Relaxed point defects in Ti3SnO8 (Immm)

Each is one defect in a periodic cell, named by the atoms that it adds and removes. Nearby atoms may have rearranged, and its site needn't be the most stable one. Unless it was free, the lattice is the bulk crystal's, which may come from another functional.

One O vacancy (O63Sn8Ti24, charge +2), loosely relaxed in r2SCAN:
95
Lattice="6.0316 6.5643 -6.5684 6.0316 6.5643 6.5684 6.0316 -6.5643 -6.5684" pbc="T T T"
O 10.488 1.944 -9.904
O 13.646 1.949 -9.898
Ti 9.048 3.269 -9.84
Sn 12.066 3.266 -9.849
Ti 10.379 -0.009 -9.675
O 8.973 -0.003 -8.556
O 9.035 3.295 -7.848
O 12.065 3.283 -7.819
Ti 7.547 -3.28 -6.556
O 7.465 -1.313 -6.56
O 10.626 -1.301 -6.631
O 7.467 1.308 -6.56
O 10.626 1.296 -6.628
Ti 10.549 3.282 -6.571
Ti 13.581 3.281 -6.573
O 10.621 5.256 -6.565
O 13.51 5.256 -6.565
Ti 6.034 -0.002 -6.549
Sn 9.04 -0.004 -6.529
Ti 7.544 3.274 -6.545
O 7.427 5.277 -6.486
O 16.702 5.276 -6.484
Sn 9.037 6.561 -6.528
Sn 15.093 6.562 -6.529
O 6.033 -3.261 -5.317
O 9.055 -3.265 -5.309
O 6.035 3.258 -5.317
O 9.056 3.264 -5.311
O 12.066 3.267 -5.332
O 12.065 6.561 -4.57
O 6.034 -0.002 -4.536
O 9.026 -0.003 -4.519
O 9.049 6.561 -4.492
O 15.079 6.561 -4.492
Ti 9.045 -3.254 -3.284
O 4.459 -1.967 -3.273
O 7.613 -1.967 -3.271
Ti 4.554 -0.016 -3.25
Ti 7.506 0.024 -3.263
Ti 10.48 0.012 -3.318
O 4.455 1.962 -3.273
O 7.608 1.963 -3.273
O 10.489 1.958 -3.31
O 13.639 1.955 -3.306
Ti 3.02 3.261 -3.285
Sn 6.032 3.293 -3.281
Ti 9.055 3.303 -3.269
Sn 12.065 3.278 -3.287
O 4.453 4.613 -3.333
O 7.611 4.615 -3.331
O 10.487 4.596 -3.29
O 13.64 4.596 -3.288
Ti 13.503 6.549 -3.335
Ti 10.633 6.588 -3.324
O 10.492 8.526 -3.291
O 13.642 8.528 -3.29
Ti 7.728 6.574 -3.106
O 6.035 6.562 -2.306
O 2.993 -0.003 -2.024
O 6.034 -0.002 -2.004
O 9.077 0 -2.024
O 9.13 6.563 -1.985
O 12.066 6.563 -2.032
O 3 3.261 -1.279
O 6.031 3.275 -1.251
O 9.064 3.264 -1.281
O 9.068 9.863 -1.278
O 12.063 3.25 -1.245
O 12.064 9.873 -1.245
O 7.473 5.263 -0.061
O 7.473 7.86 -0.062
Ti 6.034 -0.004 -0.045
O 4.588 1.304 0.006
O 7.478 1.304 0.004
Ti 4.519 3.274 -0.01
Ti 7.55 3.275 0.004
Ti 10.557 3.286 0.015
O 10.632 5.251 0.01
Sn 9.059 6.561 0.04
O 10.632 7.873 0.012
Ti 10.554 9.838 0.005
O 1.396 1.284 0.084
O 10.67 1.283 0.083
Ti 6.034 6.56 0.117
O 6.033 3.294 1.237
O 9.04 3.297 1.259
O 9.04 9.826 1.26
O 6.036 6.561 1.977
O 9.071 6.561 2.051
Ti 7.612 6.554 3.243
Sn 6.031 3.283 3.282
O 4.459 4.606 3.261
O 7.61 4.602 3.263
O 6.033 6.563 4.475
Ti 6.033 6.562 6.272

One O vacancy (O63Sn8Ti24, charge +1, atomic moments summing to 0.7 μB), loosely relaxed in r2SCAN:
95
Lattice="6.0316 6.5643 -6.5684 6.0316 6.5643 6.5684 6.0316 -6.5643 -6.5684" pbc="T T T"
Ti 10.53 -0.007 -9.905
O 13.652 1.928 -9.91
O 10.479 1.97 -9.872
O 9.049 0 -8.629
O 12.008 0.001 -8.546
O 9.049 3.286 -7.843
O 12.071 3.268 -7.836
Ti 7.558 -3.272 -6.594
O 7.47 -1.309 -6.557
O 10.628 -1.31 -6.558
Sn 9.049 -0.001 -6.591
O 7.471 1.307 -6.557
O 10.628 1.307 -6.556
Ti 7.556 3.269 -6.567
Ti 10.539 3.274 -6.574
Ti 13.567 3.293 -6.593
O 13.518 5.248 -6.568
O 16.642 5.248 -6.567
O 7.437 5.241 -6.546
O 10.661 5.24 -6.545
Sn 9.05 6.564 -6.452
Ti 6.035 -0.002 -6.443
Ti 12.062 0.005 -6.443
O 6.018 -3.262 -5.337
O 6.019 3.261 -5.338
O 9.049 3.284 -5.319
O 12.08 3.261 -5.338
O 15.08 6.564 -4.55
O 6.02 -0.001 -4.534
O 9.049 -0.001 -4.53
O 6.032 6.562 -4.516
O 12.066 6.563 -4.517
Sn 6.038 -3.292 -3.306
O 4.461 -1.964 -3.276
O 7.614 -1.977 -3.297
Ti 7.543 0.007 -3.284
Ti 10.555 0.007 -3.278
O 4.459 1.964 -3.28
O 7.613 1.976 -3.298
O 10.485 1.977 -3.298
O 13.639 1.964 -3.279
Sn 6.037 3.291 -3.306
Ti 9.049 3.296 -3.257
Sn 12.062 3.291 -3.305
O 4.449 4.595 -3.304
O 7.62 4.635 -3.339
O 10.479 4.635 -3.338
O 13.649 4.595 -3.304
Ti 13.599 6.558 -3.337
O 10.479 8.492 -3.34
O 13.65 8.535 -3.304
Ti 4.5 -0.007 -3.236
Ti 7.364 6.569 -3.115
Ti 10.735 6.569 -3.114
O 9.049 0 -2.058
O 9.05 6.564 -2.143
O 3.018 0.001 -1.97
O 6.041 0.001 -2.006
O 12.056 0 -2.006
O 12.123 6.566 -1.977
O 3.017 3.276 -1.277
O 6.039 3.293 -1.267
O 9.049 3.294 -1.299
O 12.059 3.294 -1.267
O 9.05 9.834 -1.299
O 12.058 9.832 -1.268
Ti 6.024 0.004 -0.026
Sn 9.049 0 -0.026
O 1.405 1.321 0.025
O 4.63 1.323 0.025
O 7.486 1.315 0.001
O 10.611 1.316 0.001
Ti 4.508 3.296 -0.028
Ti 7.537 3.279 0.001
Ti 10.561 3.273 -0.002
O 7.476 5.263 -0.032
O 10.623 5.264 -0.032
Sn 9.049 6.563 -0.027
O 7.476 7.863 -0.03
O 10.622 7.863 -0.029
Ti 10.559 9.853 -0.031
O 6.049 3.303 1.231
O 3.017 3.283 1.251
O 9.049 3.307 1.258
O 9.048 9.821 1.255
O 6.047 6.563 2.034
O 9.048 6.562 2.053
Ti 9.049 9.829 3.224
Ti 3.018 3.284 3.27
Sn 6.028 3.272 3.263
Ti 9.049 3.283 3.268
O 4.453 4.588 3.27
O 7.605 4.6 3.293
Ti 7.567 6.558 3.326
Ti 6.041 6.563 6.541
